Relaxed structures from a DFT study of these cases:
- solid In(C9H15N2)(Me)2 (C9H15N2 has SMILES CC(C)(C)NCc1ccc[n-]1); molecular crystal, 4 formula units per primitive cell, hypothetical packing copied from the Al analogue
- gaseous In(C9H15N2)(Me)2 (C9H15N2 has SMILES CC(C)(C)NCc1ccc[n-]1); 4 formula units per primitive cell, hypothetical packing copied from the Al analogue

They can include metastable forms, forms that only their symmetry keeps from distorting, and reference structures, such as a clean host or a free molecule. Many lattices were held, and may come from another functional.

The crystal (InC11H21N2), relaxed in rev-vdW-DF2 with the lattice free:
{"group": "P2_1/c", "cell": {"a": 8.301, "b": 12.758, "c": 13.637, "beta": 114.78}, "sites": [["C", "4e", 0.0182, 0.037, 0.8494], ["C", "4e", 0.0314, 0.1212, 0.9292], ["C", "4e", 0.0572, 0.1574, 0.2773], ["C", "4e", 0.0607, 0.741, 0.0094], ["C", "4e", 0.1224, 0.2458, 0.5496], ["C", "4e", 0.182, 0.1649, 0.0111], ["C", "4e", 0.2024, 0.0745, 0.301], ["C", "4e", 0.2163, 0.0076, 0.3975], ["C", "4e", 0.3812, 0.1277, 0.3267], ["C", "4e", 0.3845, 0.7321, 0.8507], ["C", "4e", 0.4487, 0.0648, 0.8372], ["H", "4e", 0.0347, 0.2007, 0.2028], ["H", "4e", 0.0501, 0.0699, 0.7846], ["H", "4e", 0.069, 0.6216, 0.2318], ["H", "4e", 0.0939, 0.5372, 0.8802], ["H", "4e", 0.0969, 0.2128, 0.3452], ["H", "4e", 0.116, 0.5256, 0.3889], ["H", "4e", 0.1559, 0.6856, 0.0033], ["H", "4e", 0.1781, 0.0551, 0.1453], ["H", "4e", 0.2031, 0.1923, 0.6138], ["H", "4e", 0.236, 0.0601, 0.4658], ["H", "4e", 0.2618, 0.7279, 0.8625], ["H", "4e", 0.3181, 0.1386, 0.0355], ["H", "4e", 0.3284, 0.5475, 0.9224], ["H", "4e", 0.3599, 0.0091, 0.7772], ["H", "4e", 0.3679, 0.1273, 0.8496], ["H", "4e", 0.3755, 0.1744, 0.2573], ["H", "4e", 0.4025, 0.6866, 0.3303], ["H", "4e", 0.415, 0.1806, 0.3964], ["H", "4e", 0.4796, 0.5235, 0.5858], ["H", "4e", 0.4891, 0.0696, 0.3469], ["H", "4e", 0.4983, 0.7102, 0.9257], ["In", "4e", 0.3613, 0.631, 0.7171], ["N", "4e", 0.1156, 0.6781, 0.5824], ["N", "4e", 0.1648, 0.0068, 0.2027]]}

A free molecule (11 C, 21 H, 1 In and 2 N atoms), relaxed in rev-vdW-DF2:
35
pbc="F F F"
H 3.127 3.335 -2.773
H 0.993 3.963 -1.187
H 3.153 0.62 -2.959
H -3.256 -0.979 1.461
H -2.305 -1.317 -0.007
H -3.001 0.304 0.262
H -2.304 0.611 3.266
H -2.008 1.848 2.028
H -0.667 1.279 3.061
H -0.507 -2.205 1.572
H -1.404 -1.708 3.029
H 0.255 -1.118 2.764
H -1.359 1.181 -0.952
H -0.782 2.352 0.262
H -1.47 -1.291 -2.439
H -1.265 -2.902 -1.678
H -0.32 -2.467 -3.125
H 3.299 -2.382 -0.497
H 2.168 -2.953 0.758
H 2.873 -1.308 0.859
H 0.629 0.549 1.109
C 2.426 2.642 -2.317
C 1.319 2.969 -1.488
C 2.449 1.256 -2.428
C 0.715 1.764 -1.145
N 1.401 0.717 -1.722
C -2.526 -0.556 0.755
C -1.576 0.965 2.521
C -0.694 -1.366 2.262
C -0.495 1.464 -0.325
C -1.26 -0.153 1.517
C -0.747 -2.08 -2.19
C 2.486 -2.078 0.176
N -0.196 0.286 0.551
In 0.849 -1.244 -0.979

A free molecule (11 C, 21 H, 1 In and 2 N atoms), relaxed in rev-vdW-DF2:
35
pbc="F F F"
H -1.656 3.523 3.67
H -3.155 2.234 1.784
H 0.939 2.928 3.103
H 0.451 -3.339 -1.642
H 0.353 -2.963 0.096
H 1.517 -2.096 -0.942
H -0.214 -1.58 -3.339
H 0.705 -0.279 -2.542
H -1.043 -0.089 -2.85
H -2.738 -1.386 -1.462
H -2.179 -2.578 -0.255
H -1.985 -2.903 -1.994
H -1.136 1.283 -1.102
H -2.445 0.431 -0.242
H 1.581 2.022 -1.795
H 2.904 0.818 -1.921
H 3.128 2.299 -0.954
H 3.085 -0.294 2.684
H 3.01 -1.627 1.5
H 1.603 -1.274 2.553
H -0.687 -0.928 0.773
C -1.29 2.906 2.853
C -2.07 2.232 1.876
C 0.041 2.618 2.573
C -1.173 1.575 1.041
N 0.117 1.814 1.463
C 0.503 -2.524 -0.904
C -0.26 -0.805 -2.559
C -1.948 -2.114 -1.228
C -1.387 0.737 -0.175
C -0.558 -1.462 -1.209
C 2.401 1.531 -1.254
C 2.43 -0.828 1.982
N -0.466 -0.443 -0.108
In 1.621 0.563 0.526
